Relaxed structures from a DFT study of an interstitial N2 molecule in amorphous In-Ga oxide (In:Ga = 1:2)

They can include metastable forms and reference structures, such as a clean host or a free molecule. Learned potentials proposed many of the starting structures, and made any amorphous part.

A periodic cell (Ga48In24N2O108), relaxed in r2SCAN:
182
Lattice="13.0655 0 0 0 13.0655 0 0 0 13.0655" pbc="T T T"
O 11.922 0.264 0.013
O 4.313 7.644 0.08
O 7.336 8.889 0.218
Ga 1.845 10.043 0.422
O 7.47 4.117 0.529
O 12.241 8.097 0.524
Ga 7.564 2.279 0.576
O 3.849 2.609 0.694
O 1.241 0.736 0.946
O 9.364 1.985 0.898
O 11.745 5.272 1.043
O 2.899 5.667 1.107
Ga 0.643 5.19 1.19
O 6.608 6.567 1.345
O 11.317 10.986 1.325
In 3.351 0.472 1.356
O 7.881 12.146 1.405
Ga 12.796 12.287 1.435
O 1.905 8.521 1.463
O 11.792 2.477 1.811
Ga 3.227 3.959 1.762
Ga 3.337 7.379 1.795
O 1.311 11.249 1.81
O 1.401 3.677 1.888
Ga 7.55 5.177 2.038
O 5.622 9.466 2.036
Ga 9.526 11.293 2.033
Ga 7.252 8.471 2.052
O 6.631 1.765 2.162
Ga 12.857 8.027 2.287
O 4.972 12.409 2.332
Ga 10.383 1.504 2.427
O 8.918 9.632 2.452
O 0.625 6.413 2.597
Ga 6.736 13 2.633
In 0.599 1.995 2.744
Ga 10.941 5.653 2.717
O 9.224 5.116 2.788
O 10.063 12.8 2.941
O 11.11 7.488 2.962
O 12.731 0.057 3.072
Ga 4.83 10.685 3.11
O 2.626 1.073 3.253
O 4.252 7.015 3.265
O 4.158 3.66 3.359
Ga 5.875 2.892 3.47
O 7.933 7.518 3.474
Ga 1.558 10.488 3.471
O 6.862 4.403 3.59
O 0.134 9.299 3.556
Ga 9.615 8.356 3.792
O 11.849 4.706 3.995
O 3.262 10.197 3.963
O 10.078 2.077 4.185
O 7.609 12.703 4.195
In 0.565 5.744 4.581
O 12.773 2.084 4.731
In 8.285 5.61 4.737
O 5.513 1.655 4.811
O 1.67 4.029 4.775
O 5.577 10.968 4.751
Ga 13.047 0.171 4.895
O 10.227 9.733 4.924
In 9.575 0.213 4.973
Ga 3.928 7.015 5.018
O 0.885 11.418 4.984
In 3.455 0.844 5.106
Ga 11.186 3.347 5.069
Ga 3.451 4.056 5.076
In 12.138 10.3 5.093
O 2.088 7.125 5.215
O 9.671 7.069 5.311
Ga 7.155 11.464 5.544
O 9.579 4.264 5.805
O 11.603 12.442 5.845
O 4.411 5.375 5.903
O 1.43 0.647 6.017
O 4.858 8.24 6.023
O 7.503 9.605 5.992
In 4.2 10.212 6.128
O 6.964 6.327 6.198
O 12.571 6.473 6.232
O 3.302 2.643 6.316
O 8.952 11.825 6.315
Ga 6.518 1.604 6.378
O 8.419 1.521 6.522
In 0.974 2.738 6.475
Ga 6.622 8.088 6.539
O 3.74 12.377 6.526
O 6.848 3.546 6.707
Ga 10.736 6.731 6.705
O 12.047 3.514 6.792
O 12.834 9.388 6.799
In 1.274 7.951 6.915
In 9.331 9.803 6.897
O 6.572 12.683 6.88
Ga 8.684 3.326 7.064
In 1.732 11.842 7.082
Ga 5.913 5.093 7.161
O 2.447 9.838 7.289
O 1.416 4.687 7.51
O 10.335 8.198 7.801
Ga 11.59 12.312 7.8
O 5.435 1.498 7.873
Ga 12.77 5.32 7.885
Ga 5.022 12.604 8.002
Ga 3.955 2.506 8.125
O 10.923 5.582 8.132
O 5.061 10.652 8.06
In 8.468 12.993 8.063
O 2.796 7.306 8.215
O 10.779 10.682 8.241
O 10.536 0.641 8.268
O 7.03 8.269 8.344
Ga 11.886 9.065 8.334
O 0.219 12.072 8.393
O 0.413 1.974 8.479
O 4.278 4.325 8.495
Ga 2.705 5.474 8.552
O 0.064 7.18 8.617
O 3.044 1.045 8.739
In 11.522 2.543 8.661
O 9.526 3.243 8.717
O 6.74 5.457 8.826
O 8.198 11.114 8.98
N 4.913 7.042 9.143
In 3.073 9.199 9.378
In 6.493 10.038 9.53
O 7.761 1.098 9.646
Ga 7.689 7.054 9.591
Ga 1.583 1.367 9.721
O 12.449 4.34 9.701
O 12.685 9.39 9.943
O 5.355 12.66 9.864
Ga 10.896 5.567 10.02
O 2.414 11.077 10.002
Ga 8.857 2.437 10.245
O 9.181 6.221 10.169
N 4.663 7.125 10.213
O 2.087 5.3 10.255
In 9.719 10.622 10.325
In 5.816 4.428 10.384
Ga 0.316 7.697 10.391
In 0.357 11.331 10.45
Ga 6.194 1.06 10.609
O 8.139 8.843 10.554
O 11.38 11.917 10.588
O 5.018 2.483 10.671
O 4.767 9.6 10.659
O 0.885 0.251 10.979
O 2.129 2.688 11.01
O 7.667 3.539 11.042
O 1.985 8.076 11.039
Ga 0.779 4.144 11.054
O 11.887 6.835 11.063
O 10.35 1.822 11.163
In 4.015 11.722 11.236
O 6.852 6.419 11.402
Ga 10.638 0.064 11.735
O 10.516 4.66 11.773
O 9.089 12.123 11.847
Ga 3.678 2.257 11.944
O 4.6 5.075 12.005
In 8.521 5.236 11.996
In 2.789 6.319 11.992
O 10.279 9.483 12.007
O 12.894 2.881 12.126
O 6.128 11.307 12.063
O 3.736 0.432 12.334
Ga 8.75 8.422 12.253
O 6.92 1.028 12.397
Ga 0.418 1.199 12.46
O 0.865 5.454 12.459
O 0.33 10.51 12.491
Ga 7.484 12.303 12.682
Ga 11.308 6.579 12.804
Ga 5.676 6.358 12.857
In 5.327 9.563 12.923
In 11.029 3.079 13.006
O 9.477 6.901 13.023
Ga 11.75 9.797 13.02
O 3.483 10.673 13.042

A periodic cell (Ga48In24N2O108), relaxed in HSE06:
182
Lattice="13.0655 0 0 0 13.0655 0 0 0 13.0655" pbc="T T T"
O 11.936 0.244 0.003
O 4.321 7.655 0.084
O 7.327 8.875 0.216
Ga 1.833 10.037 0.409
O 7.501 4.107 0.524
O 12.224 8.103 0.529
Ga 7.571 2.271 0.589
O 3.832 2.615 0.693
O 1.255 0.751 0.941
O 9.365 1.982 0.92
O 11.742 5.289 1.049
O 2.917 5.667 1.105
Ga 0.624 5.181 1.204
O 6.613 6.557 1.343
O 11.299 10.99 1.31
In 3.359 0.496 1.369
O 7.881 12.158 1.411
Ga 12.778 12.277 1.433
O 1.897 8.52 1.455
O 11.792 2.464 1.792
Ga 3.223 3.962 1.766
Ga 3.332 7.381 1.786
O 1.289 11.242 1.791
O 1.401 3.689 1.919
Ga 7.556 5.169 2.028
O 5.64 9.491 2.042
Ga 9.519 11.298 2.033
Ga 7.256 8.482 2.055
O 6.626 1.765 2.167
Ga 12.866 8.029 2.281
O 4.971 12.415 2.348
Ga 10.392 1.499 2.433
O 8.918 9.639 2.452
O 0.624 6.414 2.603
Ga 6.733 13.002 2.639
In 0.599 1.984 2.718
Ga 10.942 5.663 2.721
O 9.222 5.146 2.79
O 10.06 12.797 2.949
O 11.117 7.494 2.96
O 12.735 0.055 3.061
Ga 4.835 10.691 3.126
O 2.633 1.071 3.26
O 4.226 7.05 3.272
O 4.161 3.672 3.361
Ga 5.874 2.897 3.476
O 7.939 7.534 3.475
O 0.141 9.307 3.544
Ga 1.56 10.498 3.454
O 6.879 4.395 3.581
Ga 9.624 8.356 3.781
O 11.85 4.718 3.996
O 3.259 10.226 3.959
O 10.102 2.058 4.192
O 7.605 12.693 4.199
In 0.567 5.756 4.586
O 12.797 2.088 4.703
In 8.292 5.62 4.73
O 5.51 1.668 4.818
O 1.674 4.063 4.807
O 5.579 10.951 4.771
Ga 13.042 0.179 4.886
O 10.257 9.731 4.908
In 9.563 0.208 4.97
Ga 3.93 7.024 5.025
O 0.882 11.421 4.971
In 3.449 0.848 5.113
Ga 11.189 3.351 5.054
Ga 3.454 4.063 5.078
In 12.161 10.289 5.088
O 2.093 7.125 5.245
O 9.687 7.063 5.305
Ga 7.15 11.467 5.56
O 9.569 4.255 5.788
O 11.609 12.44 5.837
O 4.425 5.378 5.896
O 1.423 0.645 6.011
O 4.867 8.249 6.024
O 7.518 9.61 6.016
O 6.973 6.329 6.192
O 12.583 6.468 6.236
In 4.207 10.216 6.15
O 3.294 2.643 6.301
O 8.954 11.828 6.317
Ga 6.517 1.607 6.381
O 8.417 1.518 6.519
In 0.969 2.741 6.462
Ga 6.631 8.088 6.537
O 3.73 12.385 6.53
O 6.853 3.544 6.723
Ga 10.754 6.73 6.699
O 12.041 3.492 6.767
O 12.852 9.38 6.791
In 1.293 7.956 6.936
In 9.366 9.805 6.853
O 6.583 12.7 6.884
Ga 8.688 3.319 7.054
In 1.724 11.835 7.055
Ga 5.925 5.096 7.156
O 2.463 9.848 7.312
O 1.409 4.674 7.536
O 10.358 8.21 7.77
Ga 11.592 12.31 7.787
O 5.418 1.502 7.86
Ga 12.783 5.338 7.901
O 5.1 10.682 8.038
Ga 5.03 12.616 8.003
Ga 3.944 2.515 8.108
O 10.938 5.582 8.13
In 8.474 12.994 8.066
O 10.771 10.685 8.229
O 10.541 0.635 8.266
O 2.784 7.308 8.253
O 7.027 8.249 8.344
Ga 11.89 9.088 8.321
O 0.22 12.046 8.375
O 0.399 1.972 8.464
O 4.263 4.324 8.495
In 11.52 2.549 8.619
Ga 2.695 5.469 8.573
O 0.076 7.17 8.619
O 3.03 1.08 8.745
O 9.533 3.224 8.707
O 6.715 5.458 8.833
O 8.184 11.146 9.021
N 4.911 7.052 9.145
In 3.05 9.19 9.427
In 6.498 10.016 9.491
O 7.75 1.106 9.633
Ga 7.686 7.041 9.596
Ga 1.564 1.377 9.714
O 12.442 4.329 9.703
O 12.701 9.384 9.922
O 5.328 12.684 9.873
Ga 10.899 5.554 10.024
O 2.405 11.055 10.051
Ga 8.854 2.434 10.239
O 9.182 6.202 10.153
N 4.679 7.137 10.211
O 2.088 5.273 10.275
In 9.698 10.627 10.335
In 5.81 4.423 10.386
Ga 0.308 7.691 10.388
In 0.349 11.331 10.446
O 8.137 8.838 10.542
Ga 6.193 1.067 10.61
O 4.782 9.62 10.633
O 11.368 11.899 10.589
O 5.022 2.49 10.703
O 0.864 0.252 10.96
O 2.107 2.665 11.036
O 7.665 3.551 11.016
O 1.978 8.04 11.047
Ga 0.764 4.132 11.068
O 11.896 6.814 11.071
O 10.312 1.801 11.193
In 4.022 11.719 11.245
O 6.871 6.429 11.406
Ga 10.636 0.048 11.739
O 10.507 4.643 11.78
Ga 3.667 2.236 11.947
O 9.091 12.109 11.871
O 4.616 5.107 11.992
In 8.523 5.228 11.982
In 2.786 6.293 12.002
O 10.268 9.476 11.996
O 12.874 2.863 12.123
O 6.104 11.325 12.104
Ga 8.736 8.416 12.241
O 3.732 0.42 12.357
O 6.938 1.033 12.393
Ga 0.426 1.191 12.454
O 0.877 5.426 12.479
O 0.317 10.487 12.476
Ga 7.48 12.308 12.689
Ga 11.301 6.585 12.809
Ga 5.686 6.383 12.851
In 5.326 9.574 12.938
In 11.013 3.051 12.992
O 9.473 6.897 12.995
Ga 11.734 9.796 13.014
O 3.473 10.643 13.023
